Relaxed surfaces of ScHf5S8 (Cm)

Miller indices refer to the conventional cell with roughly a = 12.4 Å, b = 7.2 Å, c = 7.3 Å, beta = 125.4°. A slab's termination, or an adsorbate's site, needn't be the most stable one. Unless it was free, the lattice is the bulk crystal's, which may come from another functional.

A (11-1) slab (10 Hf, 16 S and 2 Sc atoms), relaxed in RPBE with the first 14 atoms held:
28
Lattice="7.3187 0 0 -0.0035 7.3766 0 0 0 22.9065" pbc="T T F"
Hf 0.076 0.051 10.063
S 5.396 1.833 10.194
S 1.774 1.93 10.178
Sc 3.618 3.837 10.211
S 1.627 5.43 10.202
S 5.418 5.651 10.21
Hf 3.419 7.319 10.183
S 7.163 0.081 12.734
S 3.397 3.675 12.746
Hf 1.905 5.711 12.696
S 3.647 0.177 12.757
S 7.269 3.907 12.811
Hf 5.242 5.511 12.804
Hf 5.408 2.195 12.924
S 0.056 3.603 7.117
S 7.182 7.336 7.412
S 3.625 0.09 7.459
S 3.548 3.638 7.486
Hf 1.685 1.775 7.77
Hf 5.579 1.882 7.766
Hf 1.751 5.721 7.808
Sc 7.292 0.263 15.221
Hf 3.662 3.845 15.15
Hf 7.176 3.855 15.215
S 1.742 5.699 15.395
S 5.393 2.002 15.549
S 5.429 5.713 15.521
S 1.657 2.226 15.891

A (11-1) slab (10 Hf, 16 S and 2 Sc atoms), relaxed in RPBE with the first 14 atoms held:
28
Lattice="7.3187 0 0 -0.0035 7.3766 0 0 0 22.9065" pbc="T T F"
S 0.056 3.603 5.867
S 3.625 0.09 6.209
S 3.548 3.638 6.236
S 7.182 7.336 6.162
Hf 1.685 1.775 6.52
Hf 5.579 1.882 6.516
Hf 1.751 5.721 6.558
Hf 0.076 0.051 8.813
S 5.396 1.833 8.944
S 1.774 1.93 8.928
Hf 3.419 7.319 8.933
Sc 3.618 3.837 8.961
S 1.627 5.43 8.952
S 5.418 5.651 8.96
S 3.351 3.594 11.441
S 7.24 3.882 11.38
S 7.13 0.07 11.47
S 3.606 0.154 11.518
Hf 1.895 5.629 11.547
Hf 5.179 5.468 11.584
Hf 5.365 2.179 11.734
Hf 7.199 3.824 13.834
Sc 7.276 0.238 13.949
Hf 3.612 3.827 13.862
S 1.719 5.675 14.174
S 5.394 2.018 14.332
S 5.437 5.659 14.267
S 1.642 2.184 14.565

A (11-1) slab (10 Hf, 16 S and 2 Sc atoms), relaxed in RPBE with the first 14 atoms held:
28
Lattice="7.3187 0 0 -0.0035 7.3766 0 0 0 22.9065" pbc="T T F"
S 1.657 2.226 5.765
S 5.393 2.002 6.108
S 5.429 5.713 6.136
S 1.742 5.699 6.262
Sc 7.292 0.263 6.436
Hf 7.176 3.855 6.441
Hf 3.662 3.845 6.506
Hf 5.408 2.195 8.732
S 7.269 3.907 8.845
S 7.163 0.081 8.922
S 3.647 0.177 8.899
S 3.397 3.675 8.911
Hf 5.242 5.511 8.853
Hf 1.905 5.711 8.961
S 1.812 1.925 11.329
S 5.468 1.875 11.377
Sc 3.649 3.814 11.449
S 5.471 5.651 11.436
S 1.667 5.512 11.456
Hf 3.53 7.361 11.563
Hf 0.033 0.109 11.783
Hf 1.72 1.835 13.801
Hf 5.669 1.898 13.841
Hf 1.819 5.75 13.865
S 3.594 3.676 14.112
S 3.665 0.167 14.235
S 7.267 7.376 14.389
S 0.108 3.654 14.51

A (11-1) slab with H added as an adsorbate (1 H, 10 Hf, 16 S and 2 Sc atoms), relaxed in RPBE with the first 14 atoms held:
29
Lattice="7.3187 0 0 -0.0035 7.3766 0 0 0 22.9065" pbc="T T F"
S 1.657 2.226 5.765
S 5.393 2.002 6.108
S 5.429 5.713 6.136
S 1.742 5.699 6.262
Sc 7.292 0.263 6.436
Hf 7.176 3.855 6.441
Hf 3.662 3.845 6.506
Hf 5.408 2.195 8.732
S 7.269 3.907 8.845
S 7.163 0.081 8.922
S 3.647 0.177 8.899
S 3.397 3.675 8.911
Hf 5.242 5.511 8.853
Hf 1.905 5.711 8.961
S 5.456 1.829 11.407
S 1.807 1.941 11.358
Sc 3.696 3.814 11.444
S 1.656 5.428 11.434
S 5.466 5.662 11.441
Hf 3.463 7.321 11.516
Hf 0.11 0.055 11.713
Hf 1.798 1.862 13.816
Hf 1.801 5.766 13.83
Hf 5.654 2.009 14.117
S 3.613 3.728 14.095
S 3.676 0.133 14.153
S 7.304 0.068 14.324
S 0.176 3.715 14.452
H 5.366 1.913 15.935

A (11-1) slab with H added as an adsorbate (1 H, 10 Hf, 16 S and 2 Sc atoms), relaxed in RPBE with the first 14 atoms held:
29
Lattice="7.3187 0 0 -0.0035 7.3766 0 0 0 22.9065" pbc="T T F"
S 0.056 3.603 5.867
S 3.625 0.09 6.209
S 3.548 3.638 6.236
S 7.182 7.336 6.162
Hf 1.685 1.775 6.52
Hf 5.579 1.882 6.516
Hf 1.751 5.721 6.558
Hf 0.076 0.051 8.813
S 5.396 1.833 8.944
S 1.774 1.93 8.928
Hf 3.419 7.319 8.933
Sc 3.618 3.837 8.961
S 1.627 5.43 8.952
S 5.418 5.651 8.96
S 7.236 3.868 11.385
S 3.6 0.145 11.514
S 7.132 0.071 11.459
S 3.362 3.624 11.484
Hf 1.888 5.625 11.536
Hf 5.195 5.472 11.581
Hf 5.346 2.181 11.696
Hf 7.167 3.813 13.842
Sc 7.263 0.235 13.95
Hf 3.605 3.839 14.084
S 1.681 5.675 14.149
S 5.442 5.688 14.223
S 5.385 1.982 14.288
S 1.591 2.134 14.467
H 3.674 3.926 15.934
